Relaxed structures: P-6m2 WC(11-20) on P3221 SiO2(10-10)

2 cells of WC(11-20) on 1 of SiO2(10-10), with [1-100] along [1-210]; the film is strained by −3.1% and −5.0% in the plane and +2.4% along its normal. The learned potential PET-MAD placed the film on the substrate, for up to three pairs of terminations. DFT then relaxed up to 6 Å on each side of the interface, with the rest of the substrate held and the rest of the film rigid, and the same atoms of each slab alone.

The interface (16 C, 30 O, 15 Si and 16 W atoms), relaxed in r2SCAN+rVV10:
77
Lattice="4.874 0 0 0 5.3827 0 0 0 46.08" pbc="T T F"
O 4.473 4.505 6.682
Si 4.843 3.753 7.933
O 4.135 2.419 8.475
O 1.075 4.196 9.029
O 2.128 1.178 9.619
Si 3.595 1.794 9.865
Si 1.16 5.38 10.141
O 4.555 0.599 10.371
O 3.562 2.972 10.967
O 1.696 4.76 11.524
Si 2.619 3.579 12.127
O 1.676 2.396 12.692
O 3.544 4.193 13.292
O 4.529 1.19 13.861
Si 1.132 1.794 14.086
Si 3.569 0 14.386
O 2.092 0.604 14.612
O 1.107 2.984 15.181
O 4.112 4.779 15.779
Si 0.173 3.588 16.347
O 4.112 2.398 16.915
O 1.107 4.193 17.513
O 2.092 1.19 18.082
Si 3.569 1.794 18.307
Si 1.132 0 18.607
O 4.529 0.604 18.833
O 3.544 2.984 19.402
O 1.675 4.779 20
Si 2.61 3.588 20.568
O 1.675 2.398 21.136
O 3.544 4.193 21.734
O 4.529 1.19 22.303
Si 1.132 1.794 22.528
Si 3.573 0.005 22.823
O 2.092 0.598 23.038
O 1.065 2.95 23.66
O 4.147 4.815 24.218
Si 0.044 3.509 24.78
O 3.774 2.385 25.074
O 0.858 3.869 26.133
O 1.843 0.871 26.222
Si 3.237 1.643 26.39
O 4.282 0.488 26.887
Si 0.927 5.209 27.094
O 3.218 2.579 27.696
C 0.84 5.027 28.933
W 4.055 1 29.097
W 4.063 3.72 29.133
C 0.738 2.354 29.184
W 1.614 1.005 30.509
W 1.616 3.699 30.526
C 3.299 5.055 30.546
C 3.268 2.353 30.577
C 0.845 2.352 32.032
W 4.075 3.707 32.05
C 0.849 5.049 32.029
W 4.072 1.012 32.054
W 1.637 1.01 33.516
C 3.28 2.357 33.527
W 1.638 3.702 33.519
C 3.28 5.048 33.527
W 4.078 1.011 35.012
C 0.85 2.356 35.015
W 4.078 3.703 35.012
C 0.85 5.047 35.015
W 1.639 1.011 36.496
C 3.283 2.355 36.491
W 1.639 3.702 36.496
C 3.283 5.046 36.491
W 4.065 1.012 38.001
C 0.846 2.354 37.992
W 4.065 3.703 38.001
C 0.846 5.045 37.992
C 3.189 2.354 39.331
C 3.189 5.045 39.331
W 1.704 1.011 39.402
W 1.704 3.702 39.402

The slab of P3221 SiO2(10-10) alone (30 O and 15 Si atoms), relaxed in r2SCAN+rVV10:
45
Lattice="4.874 0 0 0 5.3827 0 0 0 34.56" pbc="T T F"
O 4.473 4.505 6.701
Si 4.843 3.753 7.952
O 4.135 2.419 8.494
O 1.075 4.196 9.048
O 2.128 1.178 9.638
Si 3.595 1.794 9.884
Si 1.16 5.38 10.159
O 4.555 0.599 10.39
O 3.562 2.972 10.986
O 1.696 4.76 11.543
Si 2.619 3.579 12.146
O 1.676 2.396 12.71
O 3.544 4.193 13.311
O 4.529 1.19 13.879
Si 1.132 1.794 14.105
Si 3.569 0 14.405
O 2.092 0.604 14.631
O 1.107 2.984 15.199
O 4.112 4.779 15.797
Si 0.173 3.588 16.366
O 4.112 2.398 16.934
O 1.107 4.193 17.532
O 2.092 1.19 18.1
Si 3.569 1.794 18.326
Si 1.132 0 18.626
O 4.529 0.604 18.852
O 3.544 2.984 19.421
O 1.675 4.779 20.018
Si 2.61 3.588 20.587
O 1.675 2.398 21.155
O 3.544 4.193 21.753
O 4.529 1.19 22.321
Si 1.132 1.794 22.547
Si 3.567 5.374 22.854
O 2.094 0.611 23.09
O 1.14 3.02 23.612
O 4.068 4.705 24.23
Si 0.198 3.58 24.805
O 4.403 2.288 25.469
O 1.112 4.356 25.914
O 2.854 0.74 26.753
Si 1.417 0.186 26.857
Si 3.912 1.995 27.04
O 0.332 1.04 27.59
O 3.429 3.234 27.8

The strained slab of P-6m2 WC(11-20) alone (16 C and 16 W atoms), relaxed in r2SCAN+rVV10:
32
Lattice="4.874 0 0 0 5.3827 0 0 0 24" pbc="T T F"
W 4.095 1.016 6.864
C 0.726 2.361 6.893
W 4.095 3.707 6.864
C 0.726 5.053 6.893
W 1.598 1.016 8.276
C 3.241 2.361 8.295
W 1.598 3.707 8.276
C 3.241 5.053 8.295
W 4.043 1.016 9.779
C 0.817 2.361 9.771
W 4.043 3.707 9.779
C 0.817 5.053 9.771
W 1.611 1.016 11.26
C 3.252 2.361 11.264
W 1.611 3.707 11.26
C 3.252 5.053 11.264
W 4.048 1.016 12.748
W 4.048 3.708 12.748
C 0.821 2.36 12.751
C 0.821 5.052 12.751
W 1.61 1.016 14.232
C 3.254 2.36 14.227
W 1.61 3.707 14.232
C 3.254 5.051 14.227
W 4.035 1.017 15.737
C 0.817 2.359 15.728
W 4.035 3.708 15.737
C 0.817 5.05 15.728
W 1.674 1.016 17.139
C 3.16 2.359 17.068
W 1.674 3.707 17.139
C 3.16 5.05 17.068

The interface (16 C, 30 O, 15 Si and 16 W atoms), relaxed in r2SCAN+rVV10:
77
Lattice="4.874 0 0 0 5.3827 0 0 0 44.8" pbc="T T F"
O 0.984 3.945 6.553
O 2.753 0.761 6.791
Si 1.468 5.165 7.342
O 0.406 1.032 7.648
Si 3.839 1.584 7.56
O 3.558 2.802 8.504
O 1.97 4.863 8.906
Si 2.636 3.586 9.601
O 1.626 2.469 10.176
O 3.572 4.16 10.788
O 4.532 1.18 11.311
Si 1.129 1.802 11.556
Si 3.569 0 11.857
O 2.092 0.604 12.083
O 1.107 2.984 12.651
O 4.112 4.779 13.249
Si 0.173 3.588 13.817
O 4.112 2.398 14.385
O 1.107 4.193 14.983
O 2.092 1.19 15.552
Si 3.569 1.794 15.778
Si 1.132 0 16.078
O 4.529 0.604 16.304
O 3.544 2.984 16.872
O 1.675 4.779 17.47
Si 2.61 3.588 18.038
O 1.675 2.398 18.606
O 3.544 4.193 19.204
O 4.529 1.19 19.773
Si 1.132 1.794 19.999
Si 3.569 0 20.299
O 2.092 0.604 20.525
O 1.107 2.984 21.093
O 4.108 4.773 21.691
Si 0.123 3.54 22.242
O 4.034 2.315 22.68
O 0.982 4.069 23.501
O 2.035 1.051 23.841
Si 3.468 1.748 24.079
Si 1.04 5.35 24.492
O 4.447 0.603 24.673
O 3.347 3.014 25.078
O 1.553 4.821 25.967
O 1.148 2.362 26.335
Si 2.406 3.41 26.348
W 0.129 2.107 27.948
C 3.367 3.509 27.901
W 0.093 4.9 27.997
C 3.45 0.815 28.072
W 2.55 2.154 29.435
C 0.878 3.495 29.417
W 2.542 4.853 29.426
C 0.891 0.814 29.46
C 3.325 0.813 30.925
W 0.099 2.16 30.933
C 3.322 3.502 30.919
W 0.098 4.846 30.929
C 0.89 0.81 32.418
W 2.535 2.157 32.413
C 0.893 3.503 32.419
W 2.533 4.848 32.414
C 3.323 0.81 33.908
W 0.096 2.157 33.905
C 3.323 3.501 33.908
W 0.096 4.848 33.905
C 0.89 0.809 35.384
W 2.534 2.157 35.39
C 0.89 3.501 35.384
W 2.534 4.848 35.39
C 3.327 0.808 36.885
W 0.108 2.158 36.894
C 3.327 3.5 36.885
W 0.108 4.849 36.894
C 0.984 0.808 38.225
C 0.984 3.499 38.225
W 2.47 2.157 38.296
W 2.47 4.848 38.296

The slab of P3221 SiO2(10-10) alone (30 O and 15 Si atoms), relaxed in r2SCAN+rVV10:
45
Lattice="4.874 0 0 0 5.3827 0 0 0 34.56" pbc="T T F"
O 0.984 3.945 6.742
O 2.753 0.761 6.98
Si 1.468 5.165 7.531
Si 3.839 1.584 7.749
O 0.406 1.032 7.837
O 3.558 2.802 8.693
O 1.97 4.863 9.095
Si 2.636 3.586 9.79
O 1.626 2.469 10.366
O 3.572 4.16 10.977
O 4.532 1.18 11.5
Si 1.129 1.802 11.745
Si 3.569 0 12.046
O 2.092 0.604 12.272
O 1.107 2.984 12.84
O 4.112 4.779 13.438
Si 0.173 3.588 14.006
O 4.112 2.398 14.575
O 1.107 4.193 15.172
O 2.092 1.19 15.741
Si 3.569 1.794 15.967
Si 1.132 0 16.267
O 4.529 0.604 16.493
O 3.544 2.984 17.061
O 1.675 4.779 17.659
Si 2.61 3.588 18.227
O 1.675 2.398 18.795
O 3.544 4.193 19.393
O 4.529 1.19 19.962
Si 1.132 1.794 20.188
Si 3.569 0 20.488
O 2.092 0.604 20.714
O 1.107 2.984 21.282
O 4.116 4.781 21.881
Si 0.18 3.594 22.452
O 4.125 2.399 23.02
O 1.111 4.192 23.626
O 2.113 1.181 24.185
Si 3.592 1.786 24.412
Si 1.151 0.003 24.727
O 4.554 0.612 24.935
O 3.498 2.998 25.494
O 1.688 4.744 26.107
Si 2.246 3.289 26.482
O 1.624 2.271 27.405
